Relaxed crystal structures

LiIrO2 (R-3m), relaxed in r2SCAN:
{"group": "R-3m", "cell": {"a": 3.154, "c": 13.676}, "sites": [["Li", "3a", 0, 0, 0], ["Ir", "3b", 0, 0, 0.5], ["O", "6c", 0, 0, 0.24]]}

Li2IrO3 (P21/m), relaxed in r2SCAN:
{"group": "P2_1/m", "cell": {"a": 4.96, "b": 8.905, "c": 5.09, "beta": 108.57}, "sites": [["Ir", "4f", 0.7811, 0.0764, 0.0048], ["Li", "2e", 0.271, 0.25, -0.0018], ["Li", "2e", 0.7682, 0.25, 0.4882], ["Li", "4f", 0.2616, 0.0917, 0.5015], ["O", "4f", 0.0105, 0.0887, 0.7411], ["O", "4f", 0.4891, 0.9212, 0.7777], ["O", "2e", 0.5574, 0.25, 0.7888], ["O", "2e", 0.0202, 0.25, 0.2344]]}

Y5Ir2O12 (C2/m), relaxed in r2SCAN:
{"group": "C2/m", "cell": {"a": 12.3, "b": 5.955, "c": 7.185, "beta": 107.09}, "sites": [["Y", "4i", 0.3073, 0, 0.1694], ["Y", "4i", 0.3008, 0, 0.6388], ["Y", "2c", 0, 0, 0.5], ["Ir", "4g", 0, 0.2477, 0], ["O", "8j", 0.1656, 0.2655, 0.0844], ["O", "8j", 0.348, 0.2508, 0.4265], ["O", "4i", 0.4999, 0, 0.1863], ["O", "4i", -0.0001, 0, 0.18]]}

Sc5Ir2O12 (C2/m), relaxed in r2SCAN:
{"group": "C2/m", "cell": {"a": 11.737, "b": 5.505, "c": 6.964, "beta": 107.08}, "sites": [["Sc", "4i", 0.3096, 0, 0.183], ["Sc", "4i", 0.2945, 0, 0.6356], ["Sc", "2c", 0, 0, 0.5], ["Ir", "4g", 0, 0.238, 0], ["O", "8j", 0.1733, 0.259, 0.0993], ["O", "8j", 0.349, 0.2485, 0.4332], ["O", "4i", 0.4974, 0, 0.1976], ["O", "4i", -0.0072, 0, 0.2053]]}

Li2IrO3 (C2/m), relaxed in r2SCAN:
{"group": "C2/m", "cell": {"a": 15.144, "b": 8.726, "c": 5.151, "beta": 108.84}, "sites": [["Ir", "4g", 0, 0.3506, 0], ["Ir", "8j", 0.1755, 0.1758, -0.0019], ["Li", "2a", 0, 0, 0], ["Li", "4i", 0.3354, 0, 0.0129], ["Li", "2d", 0, 0.5, 0.5], ["Li", "4i", 0.8267, 0, 0.5084], ["Li", "4h", 0, 0.179, 0.5], ["Li", "8j", 0.3332, 0.1542, 0.492], ["O", "4i", 0.0984, 0, 0.7852], ["O", "8j", 0.9169, 0.1804, 0.7955], ["O", "4i", 0.75, 0, 0.7636], ["O", "8j", 0.0843, 0.3338, 0.7561], ["O", "4i", 0.4121, 0, 0.7471], ["O", "8j", 0.2507, 0.1628, 0.7407]]}

Li2IrO3 (C2/c), relaxed in r2SCAN:
{"group": "C2/c", "cell": {"a": 5.875, "b": 8.089, "c": 9.289, "beta": 105.75}, "sites": [["Ir", "8f", 0.5762, 0.8888, 0.4234], ["Li", "8f", 0.9278, 0.8829, 0.0934], ["Li", "8f", 0.7548, 0.8604, 0.7556], ["O", "8f", 0.7265, 0.8909, 0.2537], ["O", "8f", 0.5836, 0.1379, 0.4118], ["O", "8f", 0.602, 0.6423, 0.4203]]}

Li2IrO3 (P-1), relaxed in r2SCAN:
{"group": "P-1", "cell": {"a": 5.286, "b": 4.963, "c": 5.068, "alpha": 81.33, "beta": 81.32, "gamma": 122.32}, "sites": [["Ir", "2i", 0.3463, 0.6924, -0.002], ["Li", "1a", 0, 0, 0], ["Li", "1h", 0.5, 0.5, 0.5], ["Li", "2i", 0.1515, 0.8352, 0.5027], ["O", "2i", 0.7309, 0.7257, 0.7787], ["O", "2i", 0.073, 0.4196, 0.7792], ["O", "2i", 0.4084, 0.0883, 0.74]]}
